Relaxed point defects in CsS3 (P-1)

Each is one defect in a periodic cell, named by the atoms that it adds and removes. Nearby atoms may have rearranged, and its site needn't be the most stable one. Unless it was free, the lattice is the bulk crystal's, which may come from another functional.

One interstitial H atom (Cs12HS36, charge +1), loosely relaxed in r2SCAN+rVV10:
49
Lattice="4.7093 9.1467 -0.0195 1.0615 0.9704 11.4718 9.0768 -9.1613 0.0625" pbc="T T T"
Cs 5.118 -2.735 1.247
Cs 5.24 6.421 1.299
S 2.966 0.398 1.367
S 6.465 2.054 1.392
S 7.708 0.398 1.471
S 1.716 2.063 1.479
Cs 9.676 -2.657 1.555
S 12.224 0.313 1.562
S 10.969 1.973 1.61
S 7.545 3.72 1.804
S 2.839 3.702 1.891
S 7.349 -5.502 1.994
S 4.012 0.203 3.147
S 13.1 0.067 3.439
S 8.389 0.201 3.428
S 7.207 -2.847 4.039
S 7.559 6.336 3.987
S 11.962 -2.98 4.176
Cs 5.393 3.368 4.431
S 7.006 -0.864 4.503
S 2.881 -0.825 4.508
Cs 9.839 3.368 4.628
Cs 9.757 -5.839 4.666
S 11.838 -0.993 4.659
Cs 5.287 6.909 6.619
Cs 9.249 -2.193 6.734
Cs 4.939 -2.53 6.89
S 12.083 1.708 6.891
S 7.531 1.751 6.865
S 3.34 2.02 6.959
S 7.382 -5.459 7.415
S 7.365 3.724 7.387
H 3.227 3.279 7.589
S 1.862 1.039 8
S 6.401 0.626 8.162
S 10.856 0.669 8.153
S 11.778 -3.924 8.253
S 7.34 6.376 9.505
S 7.345 -2.852 9.551
S 13.133 -1.258 9.885
S 3.729 -1.115 9.905
S 2.56 0.595 9.899
S 8.51 -1.266 10.016
S 11.803 0.348 9.981
S 7.313 0.445 10.014
S 12.115 -3.046 10.075
Cs 9.692 3.617 10.099
Cs 5.2 3.438 10.201
Cs 9.391 -5.619 10.298

One interstitial H atom (Cs12HS36, charge -1), loosely relaxed in r2SCAN+rVV10:
49
Lattice="4.7093 9.1467 -0.0195 1.0615 0.9704 11.4718 9.0768 -9.1613 0.0625" pbc="T T T"
S 12.118 0.303 1.181
Cs 5.201 -2.796 1.303
Cs 9.832 -2.558 1.364
S 10.982 1.991 1.417
Cs 5.233 6.727 1.355
S 3.161 0.411 1.49
S 7.583 0.475 1.476
S 6.345 2.149 1.521
S 1.846 2.008 1.627
S 2.884 3.731 1.932
S 7.42 3.82 1.92
S 7.419 -5.501 1.962
S 4.209 0.154 3.291
S 8.523 0.241 3.32
S 13.527 0.091 4.008
S 11.985 -2.88 4.146
S 7.384 -2.809 4.086
S 7.555 6.338 4.081
Cs 9.92 3.297 4.544
S 3.05 -0.851 4.644
S 7.338 -0.833 4.616
Cs 5.246 3.443 4.635
Cs 9.687 -5.648 4.655
S 11.848 -0.899 4.691
H 5.185 9.137 5.092
Cs 5.035 -2.574 6.896
Cs 9.587 -2.426 6.91
S 12.066 1.777 6.906
S 2.875 1.877 6.853
S 7.502 1.855 6.88
Cs 5.049 6.747 6.877
S 7.329 -5.381 7.435
S 2.842 3.839 7.417
S 7.44 3.823 7.432
S 1.685 0.789 8.124
S 6.235 0.778 8.085
S 10.86 0.744 8.22
S 7.374 -2.757 9.573
S 11.916 -2.664 9.602
S 7.458 6.383 9.581
S 3.874 -1.106 9.919
S 8.399 -1.051 9.974
S 13.06 -1.034 10.015
S 2.647 0.565 9.964
S 7.093 0.566 9.975
S 11.828 0.684 10.076
Cs 9.679 3.633 10.204
Cs 5.036 3.72 10.194
Cs 9.554 -5.558 10.286

One interstitial H atom (Cs12HS36, atomic moments summing to 0.6 μB), relaxed in r2SCAN+rVV10:
49
Lattice="4.7093 9.1467 -0.0195 1.0615 0.9704 11.4718 9.0768 -9.1613 0.0625" pbc="T T T"
S 12.01 0.333 1.236
Cs 5.167 -2.71 1.315
Cs 9.786 -2.609 1.35
Cs 5.259 6.629 1.337
S 3.14 0.424 1.515
S 7.643 0.464 1.497
S 10.97 1.983 1.535
S 6.411 2.138 1.518
S 1.834 2.026 1.632
S 2.87 3.75 1.923
S 7.492 3.806 1.921
S 7.354 -5.526 1.958
S 4.212 0.184 3.299
S 8.523 0.228 3.374
S 13.604 0.08 3.969
S 11.99 -2.858 4.094
S 7.383 -2.837 4.097
S 7.574 6.37 4.122
S 7.303 -0.862 4.611
S 11.89 -0.875 4.626
Cs 5.259 3.441 4.615
Cs 9.746 -5.644 4.69
S 3.097 -0.826 4.688
Cs 9.809 3.434 4.674
H 5.314 9.05 4.998
S 12.081 1.838 6.841
Cs 5.047 6.704 6.848
Cs 9.593 -2.422 6.885
S 7.457 1.833 6.901
S 2.923 1.868 6.865
Cs 5.053 -2.508 6.977
S 2.874 3.833 7.424
S 7.429 3.806 7.439
S 7.363 -5.349 7.458
S 1.682 0.785 8.087
S 10.801 0.781 8.056
S 6.229 0.773 8.151
S 7.417 -2.79 9.632
S 11.923 -2.72 9.615
S 7.427 6.392 9.584
S 12.975 -1.015 9.935
S 11.677 0.62 9.923
S 3.807 -1.086 9.971
S 8.445 -1.072 9.976
S 7.141 0.541 10.016
S 2.563 0.574 9.97
Cs 9.615 -5.552 10.221
Cs 5.07 3.684 10.207
Cs 9.67 3.657 10.18
